Relaxed structures from a DFT study of these cases:
- bis(tert-butylimido)bis(dimethylamido)molybdenum adsorbed on a full inhibitor layer of 3-hexyne (bound by hexyne → C6H9* + ½ H2; 2.8 per nm²) on bare TiN(100)
- the reaction Mo(NtBu)2(NMe2)2 → Mo(NtBu)2(NMe2)* + NMe2* (Mo(NtBu)2(NMe2)2 = bis(tert-butylimido)bis(dimethylamido)molybdenum) at a full inhibitor layer of 3-hexyne (bound by hexyne → C6H9* + ½ H2; 2.8 per nm²) on bare TiN(100)
- bis(tert-butylimido)bis(dimethylamido)molybdenum adsorbed on a full inhibitor layer of 3-hexyne (bound by hexyne → C6H9* + ½ H2; 2.8 per nm²), less one molecule per cell, on bare TiN(100)
- the reaction Mo(NtBu)2(NMe2)2 → Mo(NtBu)2(NMe2)* + NMe2* (Mo(NtBu)2(NMe2)2 = bis(tert-butylimido)bis(dimethylamido)molybdenum) at a full inhibitor layer of 3-hexyne (bound by hexyne → C6H9* + ½ H2; 2.8 per nm²), less one molecule per cell, on bare TiN(100)

They can include metastable forms and reference structures, such as a clean host or a free molecule. Learned potentials proposed many of the starting structures, and made any amorphous part.

A slab (C36H66MoN84Ti80), relaxed in r2SCAN+rVV10 with the first 80 atoms held:
267
Lattice="13.3585 0 0 0 13.3585 0 0 0 30" pbc="T T F"
N 0 0 6
N 6.679 0 6
Ti 4.676 0.668 6
Ti 11.355 0.668 6
N 2.672 1.336 6
N 9.351 1.336 6
Ti 0.668 2.004 6
Ti 7.347 2.004 6
N 5.343 2.672 6
N 12.023 2.672 6
Ti 3.34 3.34 6
Ti 10.019 3.34 6
N 1.336 4.008 6
N 8.015 4.008 6
Ti 6.011 4.676 6
Ti 12.691 4.676 6
N 4.008 5.343 6
N 10.687 5.343 6
Ti 2.004 6.011 6
Ti 8.683 6.011 6
N 0 6.679 6
N 6.679 6.679 6
Ti 4.676 7.347 6
Ti 11.355 7.347 6
N 2.672 8.015 6
N 9.351 8.015 6
Ti 0.668 8.683 6
Ti 7.347 8.683 6
N 5.343 9.351 6
N 12.023 9.351 6
Ti 3.34 10.019 6
Ti 10.019 10.019 6
N 1.336 10.687 6
N 8.015 10.687 6
Ti 6.011 11.355 6
Ti 12.691 11.355 6
N 4.008 12.023 6
N 10.687 12.023 6
Ti 2.004 12.691 6
Ti 8.683 12.691 6
Ti 0 0 8.112
Ti 6.679 0 8.112
N 4.676 0.668 8.112
N 11.355 0.668 8.112
Ti 2.672 1.336 8.112
Ti 9.351 1.336 8.112
N 0.668 2.004 8.112
N 7.347 2.004 8.112
Ti 5.343 2.672 8.112
Ti 12.023 2.672 8.112
N 3.34 3.34 8.112
N 10.019 3.34 8.112
Ti 1.336 4.008 8.112
Ti 8.015 4.008 8.112
N 6.011 4.676 8.112
N 12.691 4.676 8.112
Ti 4.008 5.343 8.112
Ti 10.687 5.343 8.112
N 2.004 6.011 8.112
N 8.683 6.011 8.112
Ti 0 6.679 8.112
Ti 6.679 6.679 8.112
N 4.676 7.347 8.112
N 11.355 7.347 8.112
Ti 2.672 8.015 8.112
Ti 9.351 8.015 8.112
N 0.668 8.683 8.112
N 7.347 8.683 8.112
Ti 5.343 9.351 8.112
Ti 12.023 9.351 8.112
N 3.34 10.019 8.112
N 10.019 10.019 8.112
Ti 1.336 10.687 8.112
Ti 8.015 10.687 8.112
N 6.011 11.355 8.112
N 12.691 11.355 8.112
Ti 4.008 12.023 8.112
Ti 10.687 12.023 8.112
N 2.004 12.691 8.112
N 8.683 12.691 8.112
N 6.679 0 10.246
N 13.351 0.006 10.237
Ti 4.7 0.656 10.223
Ti 11.339 0.694 10.244
N 2.673 1.341 10.241
Ti 0.642 2.013 10.229
Ti 7.366 1.986 10.232
N 5.349 2.672 10.239
Ti 10.046 3.337 10.249
Ti 3.346 3.358 10.22
N 1.333 4.01 10.241
N 8.019 4.004 10.248
Ti 5.989 4.696 10.219
Ti 12.668 4.665 10.219
N 4.004 5.347 10.242
Ti 2.027 6.007 10.232
Ti 8.688 6.009 10.247
N 0.007 6.678 10.234
Ti 4.688 7.337 10.237
Ti 11.352 7.333 10.226
N 2.675 8.017 10.246
N 9.343 8.014 10.246
Ti 0.666 8.694 10.217
Ti 7.316 8.682 10.236
N 5.342 9.351 10.248
N 12.014 9.352 10.234
Ti 3.37 10.011 10.23
Ti 9.998 10.025 10.241
N 1.345 10.688 10.233
Ti 6.036 11.358 10.24
Ti 12.688 11.361 10.218
N 4.014 12.021 10.244
N 10.679 12.03 10.243
Ti 2.002 12.69 10.216
Ti 8.659 12.69 10.235
N 9.352 1.334 10.259
N 12.023 2.672 10.252
N 10.683 5.343 10.254
N 6.685 6.675 10.259
N 8.014 10.679 10.259
Ti 0.007 0.002 12.23
Ti 2.673 1.337 12.222
Ti 5.343 2.674 12.225
Ti 1.334 4.01 12.232
Ti 8.027 4.011 12.246
Ti 0.003 6.698 12.228
Ti 2.673 8.019 12.239
Ti 9.352 8.012 12.241
Ti 12.027 9.359 12.224
Ti 1.336 10.691 12.227
Ti 4.011 12.024 12.235
Ti 10.684 12.02 12.243
N 7.341 2.03 12.325
N 6.016 4.646 12.293
N 12.717 4.698 12.285
Ti 6.654 6.647 12.343
N 4.667 7.362 12.33
N 11.358 7.362 12.348
N 7.354 8.652 12.316
N 6.003 11.376 12.332
N 8.685 12.664 12.308
Ti 6.674 0.018 12.41
N 4.662 0.674 12.368
N 11.366 0.666 12.355
Ti 9.34 1.326 12.355
N 0.683 2.002 12.372
Ti 12.026 2.671 12.421
N 3.334 3.33 12.371
N 10.003 3.335 12.367
Ti 3.983 5.341 12.408
Ti 10.715 5.335 12.35
N 1.991 6.018 12.374
N 8.69 6.01 12.37
N 0.667 8.69 12.381
Ti 5.334 9.348 12.402
N 3.327 10.026 12.374
N 10.027 10.014 12.374
Ti 7.992 10.666 12.366
N 12.692 11.36 12.358
N 2.006 12.695 12.374
C 6.799 0.204 14.643
H 8.444 4.91 14.566
C 4.078 5.435 14.629
C 5.408 9.448 14.643
H 9.917 12.099 14.637
H 11.283 13.248 14.65
C 12.136 2.978 14.66
H 13.184 6.251 14.67
H 0.174 12.534 14.728
C 9.335 0.813 14.847
H 11.884 7.467 14.827
H 8.856 8.316 14.79
C 6.593 9.86 14.844
H 12.149 10.294 14.787
C 8.005 0.566 14.853
C 11.597 4.122 14.851
C 11.195 5.41 14.881
C 5.28 5.8 14.87
C 6.606 6.03 14.908
C 7.89 10.261 14.852
H 7.016 3.913 14.968
H 9.965 9.676 15.046
H 1.544 11.433 14.957
H 9.695 1.817 15.08
H 6.961 7.034 15.14
H 0.308 9.439 15.146
H 8.057 11.315 15.078
C 10.305 13.027 15.082
H 0.381 1.719 15.224
C 7.53 4.858 15.171
H 10.185 5.639 15.216
C 12.226 6.487 15.159
H 3.772 8.221 15.202
H 2.529 4.136 15.254
C 8.973 9.292 15.286
H 5.222 12.291 15.256
H 4.893 0.638 15.448
H 2.132 5.828 15.361
H 3.513 9.935 15.436
C 2.944 5.112 15.548
C 4.263 9.14 15.549
C 0.774 12.015 15.499
C 12.834 10.001 15.604
C 5.677 13.238 15.578
C 12.827 2.122 15.682
H 12.212 1.246 15.913
H 1.275 12.774 16.099
H 10.471 12.801 16.14
H 7.865 4.814 16.214
H 12.461 6.552 16.229
H 12.292 9.335 16.275
N 13.322 11.158 16.318
H 8.942 9.086 16.363
H 0.451 3.718 16.765
C 13.173 2.856 16.974
C 3.304 5.102 17.029
C 4.661 8.991 17.014
C 6.085 13.139 17.044
H 5.365 8.164 17.131
H 4.096 4.376 17.226
H 6.809 12.332 17.18
H 3.669 6.084 17.339
H 6.552 0.71 17.377
H 5.145 9.901 17.374
H 12.266 3.223 17.461
H 2.442 4.845 17.649
H 3.79 8.793 17.644
H 0.339 2.198 17.671
H 0.612 7.799 17.652
H 5.224 12.936 17.685
H 9.187 11.902 17.794
H 2.789 0.705 17.978
H 10.273 0.814 17.968
H 3.177 11.533 18.129
Mo 12.88 11.456 18.223
H 11.496 7.628 18.302
H 10.077 10.504 18.424
N 11.133 12.318 18.502
C 9.892 11.568 18.568
C 10.928 0.375 18.735
H 11.878 0.906 18.719
C 0.853 7.872 18.715
H 1.77 8.454 18.817
N 0.801 12.508 18.819
N 12.828 9.844 18.906
C 2.624 0.716 19.058
H 1.031 6.866 19.102
C 3.012 11.599 19.207
H 1.942 1.535 19.293
C 11.784 7.72 19.351
C 13.068 8.55 19.481
H 2.598 10.647 19.545
H 9.402 11.708 19.542
C 2.038 12.737 19.526
H 3.58 0.908 19.551
H 10.448 0.543 19.71
H 3.975 11.758 19.698
H 11.93 6.717 19.759
H 10.966 8.2 19.891
C 0.088 8.707 20.957
H 1.005 9.292 21.05
C 1.752 12.786 21.03
H 1.04 0.224 21.254
H 0.25 7.73 21.416
H 1.323 11.839 21.361
H 12.652 9.223 21.498
H 2.672 12.972 21.589

A slab (C24H36N80Ti80), relaxed in r2SCAN+rVV10 with the first 80 atoms held:
220
Lattice="13.3585 0 0 0 13.3585 0 0 0 25" pbc="T T F"
N 0 0 6
N 6.679 0 6
Ti 4.676 0.668 6
Ti 11.355 0.668 6
N 2.672 1.336 6
N 9.351 1.336 6
Ti 0.668 2.004 6
Ti 7.347 2.004 6
N 5.343 2.672 6
N 12.023 2.672 6
Ti 3.34 3.34 6
Ti 10.019 3.34 6
N 1.336 4.008 6
N 8.015 4.008 6
Ti 6.011 4.676 6
Ti 12.691 4.676 6
N 4.008 5.343 6
N 10.687 5.343 6
Ti 2.004 6.011 6
Ti 8.683 6.011 6
N 0 6.679 6
N 6.679 6.679 6
Ti 4.676 7.347 6
Ti 11.355 7.347 6
N 2.672 8.015 6
N 9.351 8.015 6
Ti 0.668 8.683 6
Ti 7.347 8.683 6
N 5.343 9.351 6
N 12.023 9.351 6
Ti 3.34 10.019 6
Ti 10.019 10.019 6
N 1.336 10.687 6
N 8.015 10.687 6
Ti 6.011 11.355 6
Ti 12.691 11.355 6
N 4.008 12.023 6
N 10.687 12.023 6
Ti 2.004 12.691 6
Ti 8.683 12.691 6
Ti 0 0 8.112
Ti 6.679 0 8.112
N 4.676 0.668 8.112
N 11.355 0.668 8.112
Ti 2.672 1.336 8.112
Ti 9.351 1.336 8.112
N 0.668 2.004 8.112
N 7.347 2.004 8.112
Ti 5.343 2.672 8.112
Ti 12.023 2.672 8.112
N 3.34 3.34 8.112
N 10.019 3.34 8.112
Ti 1.336 4.008 8.112
Ti 8.015 4.008 8.112
N 6.011 4.676 8.112
N 12.691 4.676 8.112
Ti 4.008 5.343 8.112
Ti 10.687 5.343 8.112
N 2.004 6.011 8.112
N 8.683 6.011 8.112
Ti 0 6.679 8.112
Ti 6.679 6.679 8.112
N 4.676 7.347 8.112
N 11.355 7.347 8.112
Ti 2.672 8.015 8.112
Ti 9.351 8.015 8.112
N 0.668 8.683 8.112
N 7.347 8.683 8.112
Ti 5.343 9.351 8.112
Ti 12.023 9.351 8.112
N 3.34 10.019 8.112
N 10.019 10.019 8.112
Ti 1.336 10.687 8.112
Ti 8.015 10.687 8.112
N 6.011 11.355 8.112
N 12.691 11.355 8.112
Ti 4.008 12.023 8.112
Ti 10.687 12.023 8.112
N 2.004 12.691 8.112
N 8.683 12.691 8.112
N 6.68 0.001 10.247
N 13.35 0.004 10.241
Ti 4.699 0.655 10.22
Ti 11.335 0.694 10.244
N 2.673 1.339 10.238
Ti 0.642 2.01 10.225
Ti 7.37 1.989 10.229
N 5.35 2.672 10.237
Ti 3.346 3.356 10.22
N 1.333 4.009 10.239
N 8.02 4.006 10.246
Ti 5.992 4.697 10.217
Ti 12.668 4.666 10.216
N 4.004 5.346 10.24
Ti 2.027 6.008 10.232
Ti 8.687 6.01 10.248
N 0.007 6.678 10.234
Ti 4.689 7.337 10.238
Ti 11.352 7.333 10.225
N 2.676 8.017 10.244
N 9.342 8.014 10.247
Ti 0.666 8.692 10.215
Ti 7.318 8.683 10.237
N 5.342 9.351 10.248
N 12.014 9.352 10.237
Ti 3.369 10.011 10.229
Ti 9.994 10.023 10.236
N 1.344 10.687 10.238
Ti 6.038 11.356 10.238
Ti 12.688 11.36 10.219
N 4.014 12.02 10.242
N 10.679 12.029 10.247
Ti 2.001 12.69 10.216
Ti 8.661 12.693 10.239
N 9.352 1.335 10.26
N 12.023 2.671 10.251
Ti 10.045 3.336 10.251
N 10.683 5.343 10.258
N 6.685 6.676 10.259
N 8.014 10.68 10.259
Ti 0.003 -0.001 12.232
Ti 2.671 1.334 12.22
Ti 5.342 2.673 12.222
Ti 1.336 4.01 12.228
Ti 8.028 4.017 12.243
Ti 0.004 6.696 12.228
Ti 2.675 8.018 12.237
Ti 9.349 8.01 12.242
Ti 12.025 9.356 12.222
Ti 1.334 10.689 12.228
Ti 4.008 12.023 12.233
Ti 10.685 12.022 12.241
N 7.341 2.034 12.311
N 6.017 4.647 12.291
N 12.718 4.698 12.279
N 4.667 7.362 12.332
N 7.354 8.653 12.318
N 6.002 11.379 12.327
N 8.686 12.666 12.33
Ti 6.673 0.014 12.396
N 4.659 0.673 12.35
N 11.363 0.661 12.373
Ti 9.332 1.331 12.373
N 0.685 1.998 12.356
Ti 12.032 2.67 12.405
N 3.334 3.327 12.369
N 10.005 3.338 12.37
Ti 3.987 5.339 12.401
Ti 10.719 5.333 12.358
N 1.993 6.017 12.373
N 8.691 6.011 12.369
Ti 6.651 6.648 12.351
N 11.358 7.361 12.351
N 0.667 8.69 12.385
Ti 5.341 9.351 12.399
N 3.327 10.025 12.369
N 10.027 10.014 12.367
Ti 7.993 10.673 12.376
N 12.689 11.357 12.387
N 2.003 12.692 12.389
C 6.669 0.252 14.641
C 12.26 2.937 14.64
H 8.479 5.038 14.608
C 4.076 5.394 14.624
C 5.408 9.476 14.643
H 13.207 6.239 14.652
C 7.849 0.675 14.838
C 9.166 1.013 14.825
H 8.852 8.354 14.792
C 6.588 9.901 14.837
C 7.889 10.303 14.826
H 11.178 0.241 14.939
H 4.429 1.835 14.918
H 7.075 3.967 14.886
C 11.694 4.056 14.864
C 11.245 5.336 14.888
C 5.264 5.795 14.86
C 6.585 6.069 14.885
H 11.88 7.416 14.866
H 9.927 12.349 14.853
H 9.431 2.054 15.02
H 9.965 9.715 15.03
H 4.779 12.694 15.025
H 6.905 7.078 15.147
H 8.054 11.353 15.071
H 12.947 0.99 15.229
H 2.548 4.045 15.174
C 7.54 4.922 15.159
C 12.254 6.437 15.168
H 3.773 8.231 15.151
H 10.251 5.521 15.289
H 2.117 5.723 15.344
C 8.971 9.336 15.274
C 10.178 13.332 15.271
H 0.742 2.273 15.395
H 3.486 9.942 15.369
C 5.478 0.023 15.516
C 13.039 2.035 15.548
C 2.939 5.016 15.513
C 4.24 9.157 15.513
C 4.76 1.336 15.836
H 7.808 4.843 16.219
H 12.512 6.488 16.232
H 5.427 2.021 16.362
H 8.937 9.147 16.353
H 5.781 12.892 16.449
H 10.202 13.208 16.36
H 3.878 1.163 16.459
C 12.684 2.167 17.024
C 3.28 4.947 16.997
C 4.584 9.012 16.991
H 5.297 8.198 17.135
H 11.633 1.924 17.189
H 4.07 4.215 17.175
H 12.843 3.193 17.361
H 3.639 5.915 17.352
H 5.039 9.93 17.37
H 13.293 1.502 17.642
H 2.409 4.663 17.593
H 3.693 8.798 17.587

A slab (C36H66MoN84Ti80), relaxed in r2SCAN+rVV10 with the first 80 atoms held:
267
Lattice="13.3585 0 0 0 13.3585 0 0 0 30" pbc="T T F"
N 0 0 6
N 6.679 0 6
Ti 4.676 0.668 6
Ti 11.355 0.668 6
N 2.672 1.336 6
N 9.351 1.336 6
Ti 0.668 2.004 6
Ti 7.347 2.004 6
N 5.343 2.672 6
N 12.023 2.672 6
Ti 3.34 3.34 6
Ti 10.019 3.34 6
N 1.336 4.008 6
N 8.015 4.008 6
Ti 6.011 4.676 6
Ti 12.691 4.676 6
N 4.008 5.343 6
N 10.687 5.343 6
Ti 2.004 6.011 6
Ti 8.683 6.011 6
N 0 6.679 6
N 6.679 6.679 6
Ti 4.676 7.347 6
Ti 11.355 7.347 6
N 2.672 8.015 6
N 9.351 8.015 6
Ti 0.668 8.683 6
Ti 7.347 8.683 6
N 5.343 9.351 6
N 12.023 9.351 6
Ti 3.34 10.019 6
Ti 10.019 10.019 6
N 1.336 10.687 6
N 8.015 10.687 6
Ti 6.011 11.355 6
Ti 12.691 11.355 6
N 4.008 12.023 6
N 10.687 12.023 6
Ti 2.004 12.691 6
Ti 8.683 12.691 6
Ti 0 0 8.112
Ti 6.679 0 8.112
N 4.676 0.668 8.112
N 11.355 0.668 8.112
Ti 2.672 1.336 8.112
Ti 9.351 1.336 8.112
N 0.668 2.004 8.112
N 7.347 2.004 8.112
Ti 5.343 2.672 8.112
Ti 12.023 2.672 8.112
N 3.34 3.34 8.112
N 10.019 3.34 8.112
Ti 1.336 4.008 8.112
Ti 8.015 4.008 8.112
N 6.011 4.676 8.112
N 12.691 4.676 8.112
Ti 4.008 5.343 8.112
Ti 10.687 5.343 8.112
N 2.004 6.011 8.112
N 8.683 6.011 8.112
Ti 0 6.679 8.112
Ti 6.679 6.679 8.112
N 4.676 7.347 8.112
N 11.355 7.347 8.112
Ti 2.672 8.015 8.112
Ti 9.351 8.015 8.112
N 0.668 8.683 8.112
N 7.347 8.683 8.112
Ti 5.343 9.351 8.112
Ti 12.023 9.351 8.112
N 3.34 10.019 8.112
N 10.019 10.019 8.112
Ti 1.336 10.687 8.112
Ti 8.015 10.687 8.112
N 6.011 11.355 8.112
N 12.691 11.355 8.112
Ti 4.008 12.023 8.112
Ti 10.687 12.023 8.112
N 2.004 12.691 8.112
N 8.683 12.691 8.112
N 6.678 0 10.245
N 13.351 0.004 10.24
Ti 4.701 0.657 10.223
Ti 11.334 0.695 10.244
N 2.673 1.333 10.24
Ti 0.647 2.012 10.223
Ti 7.371 1.987 10.234
N 5.35 2.672 10.238
Ti 3.348 3.361 10.218
N 1.334 4.01 10.236
N 8.019 4.005 10.249
Ti 5.991 4.695 10.219
Ti 12.667 4.66 10.215
N 4.004 5.35 10.241
Ti 2.022 6.01 10.231
N 0.008 6.686 10.238
Ti 4.691 7.343 10.239
Ti 11.353 7.331 10.227
N 2.675 8.017 10.247
N 9.345 8.013 10.244
Ti 0.676 8.725 10.222
Ti 7.325 8.679 10.232
N 5.336 9.353 10.248
N 12.013 9.351 10.235
Ti 3.342 10.021 10.236
Ti 9.993 10.025 10.237
Ti 6.038 11.35 10.239
Ti 12.714 11.348 10.214
N 4.015 12.021 10.242
N 10.683 12.028 10.248
Ti 1.994 12.657 10.219
Ti 8.653 12.695 10.232
N 9.352 1.335 10.26
N 12.024 2.669 10.25
Ti 10.046 3.338 10.251
N 10.684 5.343 10.259
Ti 8.686 6.01 10.251
N 6.685 6.674 10.258
N 1.342 10.689 10.258
N 8.014 10.679 10.255
Ti 0.001 -0.001 12.225
Ti 2.673 1.341 12.215
Ti 5.342 2.672 12.225
Ti 1.338 4.011 12.225
Ti 8.027 4.016 12.245
Ti 0.001 6.69 12.227
Ti 2.674 8.021 12.241
Ti 9.35 8.007 12.243
Ti 12.021 9.359 12.22
Ti 4.012 12.022 12.23
Ti 10.676 12.025 12.234
N 7.34 2.031 12.323
N 6.015 4.645 12.294
N 12.719 4.699 12.281
N 4.668 7.362 12.333
N 7.353 8.651 12.309
N 6.005 11.374 12.326
N 12.665 11.364 12.321
N 2.011 12.708 12.349
N 8.69 12.665 12.32
Ti 6.677 0.01 12.4
N 4.663 0.671 12.361
N 11.365 0.661 12.372
Ti 9.337 1.331 12.372
N 0.687 1.997 12.351
Ti 12.035 2.672 12.406
N 3.333 3.328 12.371
N 10.007 3.337 12.374
Ti 3.986 5.342 12.391
Ti 10.72 5.332 12.358
N 1.99 6.02 12.362
N 8.69 6.008 12.374
Ti 6.647 6.646 12.356
N 11.359 7.36 12.356
N 0.663 8.68 12.366
Ti 5.354 9.345 12.391
N 3.34 10.026 12.351
N 10.027 10.015 12.365
Ti 7.999 10.67 12.372
Ti 1.337 10.696 12.506
N 1.173 10.855 14.507
C 6.763 0.131 14.646
C 12.289 2.939 14.634
H 8.435 5.092 14.649
C 4 5.423 14.627
C 5.419 9.44 14.645
H 12.87 9.578 14.617
H 13.193 6.288 14.692
H 8.855 8.299 14.68
C 7.921 0.615 14.841
C 9.229 0.98 14.834
C 6.596 9.867 14.823
C 7.905 10.257 14.791
H 2.755 12.198 14.829
H 9.997 12.314 14.827
H 11.25 0.21 14.897
H 7.056 3.997 14.94
C 11.72 4.054 14.88
H 1.993 4.725 14.879
C 11.253 5.325 14.92
C 5.195 5.792 14.855
C 6.517 6.088 14.869
H 11.827 7.42 14.908
H 4.336 1.338 14.965
H 9.972 9.634 15.045
H 9.486 2.017 15.058
H 6.807 7.107 15.129
H 3.377 9.644 15.145
H 8.094 11.297 15.058
H 5.065 12.284 15.088
H 13.026 0.994 15.15
C 7.493 4.971 15.191
C 12.232 6.451 15.206
C 8.963 9.255 15.219
C 0.114 10.273 15.212
C 10.256 13.297 15.245
H 10.246 5.489 15.299
H 4.002 8.023 15.275
C 1.891 11.78 15.348
H 0.786 2.298 15.379
C 13.088 2.027 15.514
C 2.833 5.078 15.495
C 4.248 9.071 15.485
C 5.647 13.085 15.558
H 12.81 10.992 15.723
H 1.256 12.624 15.675
C 4.739 0.906 15.886
H 2.463 5.997 15.973
H 3.507 3.112 16.057
H 0.541 9.575 16.073
H 7.745 4.932 16.257
H 12.49 6.51 16.271
H 8.876 8.994 16.279
H 2.238 11.284 16.269
H 10.299 13.164 16.332
H 5.297 1.688 16.404
H 3.9 0.602 16.517
C 3.163 4.022 16.544
H 6.048 12.657 16.485
C 12.724 2.082 16.993
C 4.464 9.261 16.982
H 11.677 1.809 17.141
H 2.29 3.773 17.152
H 3.959 4.368 17.207
H 4.747 10.294 17.201
H 5.265 8.61 17.342
H 12.86 3.093 17.382
H 3.552 9.031 17.539
H 10.229 10.77 17.494
H 13.345 1.4 17.58
H 0.84 5.248 17.939
H 11.782 11.538 17.878
H 9.94 8.369 17.958
Mo 0.343 9.283 18.122
N 11.736 9.452 18.141
C 11.088 10.75 18.177
H 3.413 12.066 18.156
H 3.101 6.453 18.291
H 2.011 13.144 18.262
H 11.334 7.429 18.523
C 10.841 8.397 18.583
N 0.807 7.724 18.757
N 1.184 10.681 18.78
C 2.716 12.547 18.845
C 0.668 5.347 19.012
H 12.949 5.381 19.184
H 10.718 10.983 19.186
C 2.85 6.561 19.348
H 1.074 4.467 19.517
C 1.331 6.63 19.529
H 3.281 13.214 19.5
H 10.518 8.566 19.62
H 3.314 7.476 19.718
H 3.644 10.124 19.746
C 1.969 11.494 19.673
H 3.263 5.71 19.894
H 0.292 12.8 20.099
C 2.971 10.629 20.441
C 1.008 12.186 20.647
C 0.979 6.844 21.004
H 2.443 9.872 21.022
H 13.257 6.932 21.126
H 3.567 11.241 21.123
H 0.455 11.439 21.22
H 1.56 12.824 21.342
H 1.442 7.76 21.375
H 1.333 6.004 21.605
